Relaxed structures from a DFT study of these cases:
- solid C8H22Cl2N2Si3 (SMILES C[Si](C)(C)N1CCN([Si](C)(C)C)[Si]1(Cl)Cl); molecular crystal, 4 formula units per primitive cell
- gaseous C8H22Cl2N2Si3 (SMILES C[Si](C)(C)N1CCN([Si](C)(C)C)[Si]1(Cl)Cl); 4 formula units per primitive cell

They can include metastable forms, forms that only their symmetry keeps from distorting, and reference structures, such as a clean host or a free molecule. Many lattices were held, and may come from another functional.

The crystal (C8H22Cl2N2Si3), relaxed in rev-vdW-DF2 with the lattice free:
{"group": "Pbcn", "cell": {"a": 6.711, "b": 13.393, "c": 17.408}, "sites": [["C", "8d", 0.0236, 0.3419, 0.1326], ["C", "8d", 0.0429, 0.2106, 0.791], ["C", "8d", 0.1564, 0.1513, 0.973], ["C", "8d", 0.1811, 0.4561, 0.9018], ["Cl", "8d", 0.1909, 0.0714, 0.1937], ["H", "8d", 0.0038, 0.2606, 0.1393], ["H", "8d", 0.0099, 0.1164, 0.9834], ["H", "8d", 0.0747, 0.2306, 0.6672], ["H", "8d", 0.0886, 0.4433, 0.9533], ["H", "8d", 0.0918, 0.3709, 0.1858], ["H", "8d", 0.1031, 0.4225, 0.8526], ["H", "8d", 0.1304, 0.3538, 0.0853], ["H", "8d", 0.1321, 0.2321, 0.9647], ["H", "8d", 0.1628, 0.2667, 0.7953], ["H", "8d", 0.1766, 0.0836, 0.4101], ["H", "8d", 0.2465, 0.1421, 0.0255], ["N", "8d", 0.1225, 0.1092, 0.8076], ["Si", "4c", 0, 0.0269, 0.75], ["Si", "8d", 0.2193, 0.4064, 0.3872]]}

A free molecule (8 C, 2 Cl, 22 H, 2 N and 3 Si atoms), relaxed in rev-vdW-DF2:
37
pbc="F F F"
H -1.814 -0.931 -1.61
H -2.16 -0.616 0.116
H -0.686 -2.496 0.22
H 0.316 -1.912 -1.142
H -0.537 3.887 -0.419
H -1.136 4.393 -2.015
H 0.405 3.514 -1.883
H -0.614 1.389 -3.906
H -2.161 2.254 -4.089
H -2.155 0.536 -3.643
H -3.89 1.238 -1.115
H -3.305 2.458 0.043
H -3.864 2.953 -1.575
H 3.396 0.032 2.01
H 3.498 -1.156 3.329
H 2.213 0.076 3.34
H 0.06 -2.148 3.598
H 1.317 -3.411 3.619
H -0.006 -3.5 2.441
H 2.126 -3.657 0.133
H 3.43 -3.548 1.333
H 3.36 -2.382 -0.012
Cl 2.298 1.529 -0.538
Cl 0.27 1.992 1.967
N -0.746 0.726 -0.777
N 0.631 -0.884 0.713
C -1.363 -0.618 -0.653
C -0.251 -1.595 -0.245
C -0.614 3.586 -1.476
C -1.63 1.493 -3.494
C -3.315 2.174 -1.022
C 2.798 -0.593 2.69
C 0.673 -2.806 2.961
C 2.748 -2.95 0.706
Si 0.567 0.778 0.316
Si -1.566 1.987 -1.682
Si 1.705 -1.796 1.76

A free molecule (8 C, 2 Cl, 22 H, 2 N and 3 Si atoms), relaxed in rev-vdW-DF2:
37
pbc="F F F"
H -2.496 -0.547 -0.542
H -2.027 0.335 0.941
H -1.207 -1.871 1.366
H -0.708 -2.12 -0.333
H -1.964 0.426 -3.709
H -3.04 1.845 -3.744
H -3.384 0.503 -2.637
H -3.386 2.489 -0.209
H -3.081 3.83 -1.332
H -1.99 3.563 0.051
H 0.509 3.415 -1.847
H 0.484 2.307 -3.241
H -0.59 3.727 -3.209
H 3.191 0.092 2.424
H 3.759 -0.629 0.897
H 4.055 -1.465 2.438
H 1.681 -2.732 4.046
H 0.037 -2.687 3.381
H 0.797 -1.187 3.968
H 2.695 -4.082 1.418
H 2.43 -3.276 -0.149
H 1.062 -4.006 0.726
Cl 2.21 0.272 -1.694
Cl 1.537 2.174 0.861
N -0.78 0.71 -0.763
N 0.581 -0.84 0.808
C -1.636 -0.191 0.048
C -0.765 -1.376 0.486
C -2.571 1.098 -3.083
C -2.591 3.056 -0.72
C -0.145 2.931 -2.589
C 3.323 -0.857 1.882
C 0.987 -2.132 3.435
C 2 -3.442 0.852
Si 0.819 0.535 -0.182
Si -1.512 1.94 -1.78
Si 1.716 -1.807 1.735
